Relaxed structures: K2MgSnTe4

In K2MgSnTe4, one K atom in 8 was replaced by Ca or Sr. All runs used one cell of 32 atoms, in which the atoms and the lattice relaxed.

K2MgSnTe4 (I-42m), relaxed in PBEsol (VASP):
{"group": "I-42m", "cell": {"a": 8.555, "c": 7.225}, "sites": [["K", "4c", 0, 0.5, 0], ["Mg", "2a", 0, 0, 0], ["Sn", "2b", 0, 0, 0.5], ["Te", "8i", 0.178, 0.178, 0.743]]}

K2MgSnTe4 (I-42m), relaxed in HSE06 (VASP):
{"group": "I-42m", "cell": {"a": 8.728, "c": 7.31}, "sites": [["K", "4c", 0, 0.5, 0], ["Mg", "2a", 0, 0, 0], ["Sn", "2b", 0, 0, 0.5], ["Te", "8i", 0.1723, 0.1723, 0.7416]]}

Ca substituting for K in K2MgSnTe4 (I-42m), 1 in 8, relaxed in r2SCAN (VASP):
{"group": "F222", "cell": {"a": 14.702, "b": 17.154, "c": 17.207}, "sites": [["Ca", "4a", 0, 0, 0], ["K", "4b", 0, 0, 0.5], ["K", "4c", 0.25, 0.25, 0.25], ["K", "4d", 0.25, 0.25, 0.75], ["K", "8e", 0.2412, 0, 0.5], ["K", "8j", 0, 0.25, 0.25], ["Mg", "8g", 0, 0, 0.2513], ["Mg", "8h", 0.25, 0.25, 0.5013], ["Sn", "8f", 0, 0.2494, 0.5], ["Sn", "8i", 0.25, 0.0028, 0.25], ["Te", "16k", 0.1196, 0.1558, 0.0833], ["Te", "16k", 0.1223, 0.1624, 0.5887], ["Te", "16k", 0.1242, 0.0836, 0.8432], ["Te", "16k", 0.1252, 0.0906, 0.3381]]}

Ca substituting for K in K2MgSnTe4 (I-42m), 1 in 8, relaxed in PBEsol (VASP):
{"group": "F222", "cell": {"a": 14.496, "b": 16.804, "c": 16.856}, "sites": [["Ca", "4a", 0, 0, 0], ["K", "4b", 0, 0, 0.5], ["K", "4c", 0.25, 0.25, 0.25], ["K", "4d", 0.25, 0.25, 0.75], ["K", "8e", 0.2422, 0, 0.5], ["K", "8j", 0.0003, 0.25, 0.75], ["Mg", "8g", 0, 0, 0.2521], ["Mg", "8h", 0.25, 0.25, 0.5004], ["Sn", "8f", 0, 0.2485, 0.5], ["Sn", "8i", 0.25, 0.0028, 0.25], ["Te", "16k", 0.1185, 0.153, 0.0863], ["Te", "16k", 0.123, 0.1594, 0.5915], ["Te", "16k", 0.1238, 0.086, 0.8457], ["Te", "16k", 0.1253, 0.0934, 0.341]]}

Ca substituting for K in K2MgSnTe4 (I-42m), 1 in 8, relaxed in HSE06 (VASP):
{"group": "F222", "cell": {"a": 14.659, "b": 17.095, "c": 17.17}, "sites": [["Ca", "4a", 0, 0, 0], ["K", "4b", 0, 0, 0.5], ["K", "4c", 0.25, 0.25, 0.25], ["K", "4d", 0.25, 0.25, 0.75], ["K", "8e", 0.2413, 0, 0.5], ["K", "8j", 0, 0.25, 0.75], ["Mg", "8g", 0, 0, 0.2508], ["Mg", "8h", 0.25, 0.25, 0.5011], ["Sn", "8f", 0, 0.2499, 0.5], ["Sn", "8i", 0.25, 0.0025, 0.25], ["Te", "16k", 0.1188, 0.1553, 0.0834], ["Te", "16k", 0.1215, 0.1626, 0.5885], ["Te", "16k", 0.1248, 0.0836, 0.8437], ["Te", "16k", 0.1257, 0.0906, 0.3379]]}

Sr substituting for K in K2MgSnTe4 (I-42m), 1 in 8, relaxed in r2SCAN (VASP):
{"group": "F222", "cell": {"a": 14.73, "b": 17.251, "c": 17.266}, "sites": [["K", "4b", 0, 0, 0.5], ["K", "4c", 0.25, 0.25, 0.25], ["K", "4d", 0.25, 0.25, 0.75], ["K", "8e", 0.2402, 0, 0.5], ["K", "8j", 0.0001, 0.25, 0.25], ["Mg", "8g", 0, 0, 0.2514], ["Mg", "8h", 0.25, 0.25, 0.5023], ["Sn", "8f", 0, 0.2491, 0.5], ["Sn", "8i", 0.25, 0.0033, 0.25], ["Sr", "4a", 0, 0, 0], ["Te", "16k", 0.1212, 0.1583, 0.084], ["Te", "16k", 0.122, 0.1626, 0.5888], ["Te", "16k", 0.1251, 0.0902, 0.3379], ["Te", "16k", 0.1254, 0.0843, 0.8414]]}

Sr substituting for K in K2MgSnTe4 (I-42m), 1 in 8, relaxed in PBEsol (VASP):
{"group": "F222", "cell": {"a": 14.519, "b": 16.897, "c": 16.923}, "sites": [["K", "4b", 0, 0, 0.5], ["K", "4c", 0.25, 0.25, 0.25], ["K", "4d", 0.25, 0.25, 0.75], ["K", "8e", 0.2411, 0, 0.5], ["K", "8j", 0, 0.25, 0.25], ["Mg", "8g", 0, 0, 0.2519], ["Mg", "8h", 0.25, 0.25, 0.5017], ["Sn", "8f", 0, 0.2486, 0.5], ["Sn", "8i", 0.25, 0.0032, 0.25], ["Sr", "4a", 0, 0, 0], ["Te", "16k", 0.1207, 0.1557, 0.0869], ["Te", "16k", 0.1224, 0.1597, 0.5915], ["Te", "16k", 0.1254, 0.0927, 0.3407], ["Te", "16k", 0.1255, 0.0867, 0.8438]]}

Sr substituting for K in K2MgSnTe4 (I-42m), 1 in 8, relaxed in HSE06 (VASP):
{"group": "F222", "cell": {"a": 14.689, "b": 17.2, "c": 17.227}, "sites": [["K", "4b", 0, 0, 0.5], ["K", "4c", 0.25, 0.25, 0.25], ["K", "4d", 0.25, 0.25, 0.75], ["K", "8e", 0.2403, 0, 0.5], ["K", "8j", 0.0002, 0.25, 0.25], ["Mg", "8g", 0, 0, 0.251], ["Mg", "8h", 0.25, 0.25, 0.5021], ["Sn", "8f", 0, 0.2496, 0.5], ["Sn", "8i", 0.25, 0.0031, 0.25], ["Sr", "4a", 0, 0, 0], ["Te", "16k", 0.1204, 0.1579, 0.084], ["Te", "16k", 0.1212, 0.1628, 0.5886], ["Te", "16k", 0.1256, 0.0902, 0.3377], ["Te", "16k", 0.126, 0.0842, 0.8417]]}
